Relaxed point defects in AlAuO2 (P63/mmc)

Each is one defect in a periodic cell, named by the atoms that it adds and removes. Nearby atoms may have rearranged, and its site needn't be the most stable one. Unless it was free, the lattice is the bulk crystal's, which may come from another functional.

Au in place of one O atom (Al24Au25O47, charge +1), loosely relaxed in r2SCAN:
96
Lattice="8.7001 5.023 0 0 10.046 0 0 0 12.2246" pbc="T T T"
Al 5.792 5.095 0.002
Al 2.905 10.115 0.004
O 2.949 1.758 0.913
O 7.232 4.222 0.934
O 1.488 4.302 0.9
O 4.353 4.258 0.934
O 2.898 6.762 0.927
O 5.747 6.782 0.904
O 1.467 9.238 0.924
O 4.346 9.28 0.927
O 7.209 9.324 0.88
O 5.801 11.788 0.927
O 8.696 11.778 0.929
Au 8.669 7.113 1.498
Au 2.864 1.682 3.045
Au 1.436 4.164 3.047
Au 4.333 4.187 3.037
Au 2.94 6.651 3.029
Au 5.854 6.7 3.043
Au 1.555 9.043 3.042
Au 4.378 9.21 3.038
Au 7.258 9.2 3.038
Au 5.77 11.701 3.035
Au 8.692 11.696 3.041
Au 7.167 14.12 3.044
Au 0.077 1.024 3.665
O 4.343 4.157 5.136
O 2.908 6.669 5.129
O 4.357 9.181 5.144
O 5.792 11.695 5.134
O 8.698 11.706 5.147
O 1.437 4.15 5.162
O 5.832 6.669 5.172
O 1.458 9.176 5.21
O 7.261 9.176 5.166
O 2.871 11.692 5.175
O 7.246 14.206 5.197
O 0 1.697 5.519
Al 2.898 5.006 6.08
Al 5.791 4.992 6.115
Al 1.457 7.51 6.103
Al 4.353 7.503 6.082
Al 2.911 10.012 6.12
Al 5.802 10.029 6.082
Al 8.698 10.037 6.101
Al 4.348 12.526 6.085
Al 7.242 12.535 6.101
Al 1.474 2.513 6.21
Al 7.226 7.537 6.204
Al 0 10.007 6.287
O 2.918 3.344 7.04
O 4.34 5.835 7.023
O 1.46 5.85 7.023
O 2.923 8.328 7.041
O 5.784 8.363 7.041
O 4.362 10.86 7.028
O 7.24 10.875 7.026
O 5.78 13.358 7.037
O 0 3.413 7.121
O 7.188 5.807 7.136
O 1.513 10.83 7.14
O 8.697 13.345 7.079
Au 2.923 3.386 9.125
Au 5.799 3.368 9.149
Au 1.455 5.89 9.136
Au 4.35 5.886 9.139
Au 2.899 8.391 9.149
Au 5.774 8.408 9.12
Au 4.348 10.911 9.14
Au 7.245 10.913 9.136
Au 1.46 0.852 9.219
Au 0 3.397 9.184
Au 7.242 5.877 9.213
Au 8.698 13.403 9.176
O 2.969 3.456 11.226
O 5.719 8.48 11.213
O 7.246 10.959 11.247
O 1.424 0.922 11.323
O 0.002 3.398 11.276
O 5.811 3.425 11.266
O 1.452 5.932 11.252
O 4.355 5.936 11.256
O 7.273 5.941 11.315
O 2.884 8.445 11.262
O 4.34 10.963 11.257
O 8.696 13.445 11.276
Al 7.1 7.667 12.037
Al 1.589 2.641 12.057
Al -0.001 0.001 12.212
Al 4.386 2.589 12.209
Al 2.922 5.123 12.196
Al 1.449 7.588 12.199
Al 4.309 7.613 12.205
Al 5.774 10.147 12.193
Al 8.698 10.133 12.203
Al 7.246 12.612 12.2

Au in place of one O atom (Al24Au25O47, charge -1), loosely relaxed in r2SCAN:
96
Lattice="8.7001 5.023 0 0 10.046 0 0 0 12.2246" pbc="T T T"
O 1.478 4.222 0.864
O 4.354 4.181 0.914
O 0.005 6.694 0.915
O 2.903 6.69 0.917
O 5.756 6.692 0.872
O 1.483 9.162 0.877
O 4.357 9.203 0.917
O 7.232 9.247 0.872
O 2.955 11.714 0.876
O 5.806 11.718 0.917
O 7.231 14.187 0.865
Au 0.021 1.656 1.433
Au 2.852 1.683 3.032
Au 1.416 4.144 3.029
Au 4.35 4.184 3.03
Au 7.281 4.242 3.027
Au 2.896 6.692 3.023
Au 5.815 6.705 3.035
Au 4.34 9.211 3.03
Au 7.251 9.197 3.037
Au 1.419 9.251 3.032
Au 5.798 11.733 3.022
Au 8.699 11.721 3.031
Au 8.609 6.773 3.762
O 4.336 4.183 5.144
O 2.895 6.698 5.124
O 4.356 9.205 5.142
O 5.796 11.724 5.123
O 8.695 11.734 5.144
O 2.878 1.677 5.199
O 1.437 4.174 5.214
O 7.255 4.203 5.209
O 5.806 6.701 5.212
O 1.436 9.225 5.196
O 7.249 9.203 5.214
O 0.003 1.67 5.753
Al 2.885 5.031 6.082
Al 5.776 5.013 6.107
Al 1.457 7.541 6.078
Al 4.344 7.523 6.083
Al 2.917 10.036 6.101
Al 5.805 10.057 6.084
Al 8.696 10.072 6.11
Al 4.348 12.547 6.078
Al 7.235 12.566 6.08
Al 1.485 2.535 6.263
Al 7.211 7.556 6.274
Al 8.696 15.026 6.261
O 1.457 5.898 7.025
O 4.31 5.852 7.026
O 2.918 8.348 7.02
O 4.379 10.878 7.021
O 7.236 10.921 7.028
O 5.772 13.369 7.022
O 2.931 3.365 7.061
O 0 8.336 7.06
O 5.763 8.392 7.069
O 7.118 5.788 7.161
O 8.696 8.52 7.162
O 1.579 10.807 7.155
Au 2.918 3.357 9.146
Au 1.453 5.878 9.135
Au 4.334 5.859 9.137
Au 0.001 8.353 9.146
Au 2.914 8.358 9.135
Au 4.369 10.879 9.136
Au 7.249 10.893 9.138
Au 5.785 13.375 9.133
Au 0.002 3.396 9.183
Au 7.213 5.832 9.181
Au 5.784 8.378 9.151
Au 1.494 10.854 9.173
O 0.003 3.377 11.219
O 2.944 3.363 11.232
O 7.225 5.84 11.216
O 1.459 5.871 11.246
O 4.341 5.852 11.247
O 0.008 8.324 11.233
O 5.769 8.387 11.235
O 1.496 10.856 11.207
O 4.371 10.875 11.25
O 7.252 10.892 11.247
O 5.795 13.379 11.245
O 2.915 8.356 11.25
Al 1.517 2.539 12.062
Al 7.195 7.564 12.078
Al 0.008 9.973 12.059
Al 0.006 5.03 12.202
Al 2.912 5.033 12.197
Al 5.796 5.012 12.201
Al 1.465 7.515 12.2
Al 4.337 7.528 12.199
Al 2.918 10.035 12.202
Al 5.798 10.057 12.199
Al 7.246 12.54 12.197
Al 4.374 12.552 12.198
